Relaxed surfaces of Sr6MgZrB6O18 (R-3)

Miller indices refer to the conventional cell with roughly a = 12.1 Å, c = 9.2 Å. A slab's termination, or an adsorbate's site, needn't be the most stable one. Unless it was free, the lattice is the bulk crystal's, which may come from another functional.

A (3-2-12) slab (24 B, 4 Mg, 72 O, 24 Sr and 4 Zr atoms), relaxed in r2SCAN with the first 54 atoms held:
128
Lattice="9.3225 0 0 -3.1806 13.9418 0 0 0 27.3916" pbc="T T F"
Sr 4.842 2.477 11.567
O 3.211 4.67 11.619
O 5.527 5.173 11.711
B 6.407 10.738 11.743
O 2.085 10.95 11.821
O 1.055 13.903 11.801
O 6.094 12.051 11.941
Sr 3.726 13.12 11.915
B 8.216 1.722 12.117
Sr 1.479 0.047 12.198
Zr 1.59 3.516 12.191
Sr 1.702 6.985 12.184
Mg 0 10.487 12.191
B 4.287 5.31 12.265
O 3.229 8.923 12.441
Sr 5.597 7.854 12.467
O -1.055 7.071 12.581
O -2.085 10.024 12.562
B 2.915 10.237 12.639
O 6.976 1.86 12.671
O -0.03 2.363 12.763
Sr 7.661 4.556 12.815
B 0.945 13.186 12.957
O -0.116 12.376 13.249
O 4.018 6.126 13.328
O 2.739 2.333 13.442
O 1.073 4.813 13.719
O 3.589 10.918 13.672
O 1.922 13.398 13.95
O 4.778 3.355 14.143
O 0.643 9.605 14.064
B 3.716 2.545 14.435
Sr 6.323 11.175 14.576
O 4.692 13.368 14.629
O -2.315 13.871 14.72
B 1.746 5.494 14.753
O 6.746 5.706 14.83
O 5.717 8.66 14.81
Sr -0.936 7.877 14.924
O 1.432 6.808 14.95
B 0.374 10.42 15.127
Sr 6.363 1.742 15.194
Mg 4.661 5.244 15.201
Sr 2.959 8.746 15.208
Zr 3.071 12.215 15.201
B 8.948 0.067 15.274
Sr 0.936 2.61 15.477
O 7.89 3.679 15.451
O 3.606 1.828 15.591
O 2.576 4.781 15.571
B 7.577 4.993 15.648
O -0.866 10.558 15.681
O 1.45 11.061 15.772
Sr -0.181 13.254 15.825
O 3.813 1.415 8.048
O -1.1 9.256 8.059
O 5.246 10.426 8.165
O 7.673 0.496 8.257
O 3.758 5.845 8.385
Sr 2.666 3.758 8.522
B 4.826 1.909 8.744
O 0.834 10.577 8.712
O 0.812 2.156 8.789
O -0.485 5.314 8.778
Sr 0.373 7.541 8.825
B -0.49 10.316 8.761
B 6.65 0.035 8.986
B 3.749 7.055 8.985
Sr 5.964 12.571 9.01
O 4.988 3.203 9.135
O 4.995 7.715 9.111
Zr 6.391 9.249 9.104
Mg 8.287 2.007 9.328
Sr 6.129 5.388 9.279
Sr 0.661 13.062 9.334
O 5.684 0.969 9.455
O 2.64 7.644 9.546
O 3.354 12.707 9.485
Sr 3.113 10.083 9.606
O -1.384 11.021 9.564
O 1.663 0.078 9.708
B 1.556 1.43 9.661
B -0.456 4.601 9.92
O 7.849 3.705 10.234
O 7.385 7.61 10.416
O 2.215 2.178 10.686
O 0.522 4.797 10.911
O 5.599 10.015 10.855
O 8.478 0.91 11.051
O 0.102 8.618 11.155
B -0.988 7.8 11.412
B 5.649 7.931 15.98
O 4.559 7.112 16.237
O 8.686 0.879 16.34
O -0.938 5.716 16.537
O 4.139 10.934 16.481
O 2.446 13.553 16.705
O 6.599 8.12 16.975
O 6.135 12.026 17.158
B 5.117 11.13 17.471
B 6.286 0.359 17.73
O 6.179 1.711 17.684
O 6.045 4.71 17.828
Sr 1.548 5.648 17.786
O 2.021 8.087 17.846
O 2.158 0.82 17.937
O 1.307 3.024 17.907
Sr 4 2.669 18.057
Sr -1.468 10.343 18.112
Mg 5.696 13.724 18.064
Zr 7.592 6.482 18.287
O -0.334 8.016 18.281
O -0.327 12.527 18.257
B 1.192 1.754 18.405
Sr 8.02 3.16 18.382
B 0.913 8.676 18.407
B 5.151 5.414 18.631
Sr 4.288 8.19 18.567
O 5.147 10.417 18.614
O 3.849 13.575 18.603
B -0.165 13.822 18.647
O 3.828 5.154 18.68
Sr 1.995 11.973 18.87
O 0.903 9.886 19.006
O 0.169 1.293 19.134
O -0.585 5.305 19.226
O 4.029 0.374 19.344
O 5.761 6.475 19.333

A (3-2-12) slab (24 B, 4 Mg, 72 O, 24 Sr and 4 Zr atoms), relaxed in r2SCAN with the first 55 atoms held:
128
Lattice="9.3225 0 0 -3.1806 13.9418 0 0 0 27.2073" pbc="T T F"
B 0.536 5.999 11.472
Sr 6.323 0.688 11.613
O 4.692 2.881 11.666
O 7.008 3.384 11.757
B -1.435 8.949 11.79
O 2.536 12.114 11.847
O 3.566 9.161 11.867
O -1.748 10.263 11.987
Sr 5.206 11.331 11.961
Zr 3.071 1.727 12.238
Sr 3.182 5.196 12.231
Mg 1.481 8.698 12.238
Sr -0.221 12.2 12.245
B -2.807 13.875 12.164
B 5.768 3.521 12.311
Sr 7.077 6.065 12.514
O 4.71 7.134 12.488
O 0.425 5.282 12.628
O -0.604 8.235 12.608
O 8.457 0.071 12.718
B 4.396 8.448 12.685
O 1.45 0.574 12.809
Sr -0.181 2.767 12.862
B 2.426 11.397 13.004
O 1.364 10.587 13.295
O 5.499 4.337 13.374
O 4.22 0.544 13.488
O 5.069 9.129 13.719
O 2.553 3.024 13.766
O 3.403 11.609 13.997
O 2.124 7.816 14.11
O 6.258 1.566 14.19
B 5.197 0.756 14.481
Sr -1.519 9.386 14.623
O 6.172 11.579 14.675
B 3.226 3.705 14.799
O -0.834 12.082 14.767
O 8.227 3.917 14.877
O 7.197 6.871 14.857
O 2.913 5.019 14.997
Sr 0.545 6.088 14.971
Mg 6.142 3.455 15.247
B 1.855 8.631 15.173
Zr 4.552 10.426 15.247
Sr 4.663 13.894 15.24
Sr 4.44 6.957 15.254
B -2.074 12.22 15.321
Sr 2.416 0.821 15.523
O 0.048 1.89 15.497
O 5.087 0.039 15.638
O 4.057 2.992 15.618
B -0.265 3.204 15.695
O 0.615 8.769 15.728
O 2.931 9.272 15.819
Sr 1.3 11.465 15.871
O -0.944 5.542 7.883
O 2.247 13.453 8.138
O 6.444 8.291 8.211
O 6.223 12.341 8.352
Sr 4.033 2.012 8.507
O 5.175 4.075 8.56
Sr 1.481 5.877 8.676
B 6.406 0.105 8.8
O 2.293 0.335 8.834
O 1.578 3.399 8.846
O 0.007 8.171 8.775
O 2.313 8.695 8.861
Zr 7.649 6.968 8.988
B 5.108 12.074 9.027
Sr -1.737 10.354 9.129
O 6.4 1.395 9.242
Sr 7.564 3.606 9.216
Mg 0.419 0.114 9.305
B 4.979 5.146 9.355
B 1.073 8.767 9.418
Sr 2.244 11.3 9.409
O 4.309 13.243 9.401
O 4.786 10.882 9.607
O 3.761 5.676 9.691
Sr 4.504 8.112 9.732
B -0.175 13.536 9.705
O -0.056 12.193 9.767
B 1.163 2.758 9.938
O 6.113 5.784 9.916
O 0.047 1.939 10.058
O -0.43 5.795 10.509
O 0.827 9.572 10.507
O 3.636 0.368 10.772
O 7.17 8.275 10.818
O -2.543 13.057 11.128
O 1.861 2.945 11.174
O 1.609 6.818 11.255
B 7.126 6.16 16.029
O 6.043 5.332 16.317
O -2.34 13.009 16.423
O 0.536 3.914 16.605
O 5.544 9.176 16.644
O 3.86 11.734 16.803
O -1.262 6.353 17.073
O -1.727 10.181 17.327
B 6.541 9.329 17.613
Sr 3.015 4.035 17.725
Sr 5.488 1.227 17.798
B 4.478 12.475 17.84
O 4.346 13.831 17.837
O 2.922 1.141 17.991
O 7.499 2.895 17.95
O 3.533 6.516 18.02
Sr -0.071 8.466 18.119
Mg -2.247 11.907 18.12
Sr 0.205 1.291 18.31
Zr -0.219 4.63 18.366
O 1.198 6.129 18.355
O 1.154 10.942 18.387
B 2.331 6.939 18.537
Sr 3.766 9.71 18.506
Sr 5.827 6.32 18.631
O 5.305 3.563 18.725
B 6.654 3.668 18.748
O 5.24 11.756 18.713
B -0.316 13.936 18.706
O 6.458 8.642 18.771
O 1.004 13.324 18.99
O 2.132 8.141 19.123
B 1.363 12.025 19.05
O -1.406 13.307 19.132
O 0.928 3.404 19.235
O 7.324 4.661 19.477

A (11-20) slab (12 B, 2 Mg, 36 O, 12 Sr and 2 Zr atoms), relaxed in r2SCAN with the first 22 atoms held:
64
Lattice="7.6341 0 0 3.7501 8.4749 0 0 0 27.7599" pbc="T T F"
O 1.737 0.668 11.969
O 8.905 5.743 12.142
O 5.606 5.774 12.338
B 9.256 7.088 12.376
O 1.903 2.986 12.506
O 8.24 7.986 12.533
O 10.575 7.396 12.554
B 1.432 1.695 12.816
Sr 7.056 3.833 13.278
O 4.894 2.711 13.746
Sr 3.393 5.056 13.869
Sr 6.049 7.657 13.891
O 0.798 1.527 14.014
Sr 6.271 0.404 14.482
B 4.261 2.542 14.943
O 8.837 4.726 15.227
O 6.501 5.316 15.205
O 3.789 1.251 15.254
B 7.821 5.624 15.384
O 3.836 6.939 15.422
O 8.171 6.969 15.618
O 3.955 3.569 15.791
O 10.62 6.919 7.723
Sr 6.499 0.887 8.042
Sr 4.142 4.705 8.624
B 9.983 6.811 8.909
O 0.89 0.987 9.158
O 5.786 2.929 9.203
O 3.279 0.555 9.276
B 2.195 1.367 9.274
O 9.483 5.56 9.291
O 2.469 2.766 9.507
O 9.761 7.861 9.775
O 4.806 6.486 10.201
B 6.623 2.943 10.295
Sr 7.238 6.894 10.391
O 7.372 4.092 10.564
Zr 9.394 4.191 10.799
Mg 3.827 8.472 10.876
O 6.662 1.934 11.228
O 3.854 4.562 11.217
B 4.753 5.643 11.285
Sr 4.188 1.77 11.381
Sr 1.504 2.467 16.379
O 6.664 2.304 16.531
B 4.689 7.07 16.475
O 5.588 8.151 16.543
Mg 5.616 4.24 16.883
Zr 3.932 0.047 16.961
O 5.954 0.145 17.196
Sr 9.839 5.818 17.369
B 6.704 1.295 17.465
O 4.636 6.226 17.559
O 7.315 4.851 17.985
O 3.223 1.471 18.253
B 3.497 2.871 18.486
O 2.413 3.682 18.484
O 7.594 7.152 18.468
O 7.54 1.308 18.556
O 4.802 3.251 18.602
B 7.093 5.901 18.851
Sr 5.301 8.008 19.136
Sr 6.827 3.351 19.718
O 6.457 5.794 20.037

A (10-11) slab (12 B, 2 Mg, 36 O, 12 Sr and 2 Zr atoms), relaxed in r2SCAN with the first 23 atoms held:
64
Lattice="7.6341 0 0 -1.942 7.383 0 0 0 28.7704" pbc="T T F"
O 2.952 6.573 12.139
O 3.882 2.335 12.227
B 2.319 5.496 12.689
Sr 7.056 0.217 12.79
B 4.725 2.919 13.194
O 4.702 4.278 13.344
Sr -0.442 4.359 13.452
O 1.271 2.244 13.702
O 5.606 2.101 13.84
O 2.013 5.391 14.017
Sr 3.393 0.435 14.13
O -0.739 6.517 14.64
B 1.621 2.824 14.938
O 4.559 6.873 15.111
Mg 3.75 4.864 15.202
O 2.941 2.855 15.293
B -1.755 6.904 15.465
O 0.606 3.211 15.763
Sr 6.049 1.91 16.273
O 5.487 4.337 16.387
O 3.836 0.245 16.564
O 0.537 0.101 16.701
Sr 0.308 5.369 16.951
O 4.899 6.442 7.5
O 3.196 1.418 7.919
B 3.821 6.048 8.008
O 0.894 2.187 8.13
Mg 0.309 0.38 8.489
B 2.233 2.104 8.474
O 2.832 5.67 8.7
Sr 0.378 4.304 9.232
O -0.25 6.696 9.469
O 5.801 2.931 9.701
O 2.481 2.762 9.778
Sr 4.142 0.606 9.908
O 6.657 0.693 10.036
B 6.623 2.05 10.294
Sr 4.291 4.557 10.705
B -0.531 6.685 10.812
O -0.128 2.532 11.28
O -1.23 5.689 11.407
O 1.902 0.36 11.595
Zr 1.877 2.434 11.72
O 1.834 4.512 11.804
O 2.794 5.456 17.105
B 2.775 6.824 17.218
Sr 2.399 2.138 17.655
B 5.243 4.23 17.725
O 5.562 0.019 18.187
O 4.593 3.18 18.304
O 5.774 5.208 18.576
Zr 5.661 7.304 18.733
O -0.062 1.999 18.818
O 0.062 7.209 19.124
O 1.007 4.096 19.23
Sr 3.21 5.165 19.633
B 0.169 3.098 19.664
B 2.901 0.395 20.069
O 3.004 1.732 20.133
Sr 5.38 1.552 20.34
O 5.063 6.885 20.569
O -0.541 3.187 20.832
O 1.702 6.878 20.8
Sr -0.437 5.517 20.917
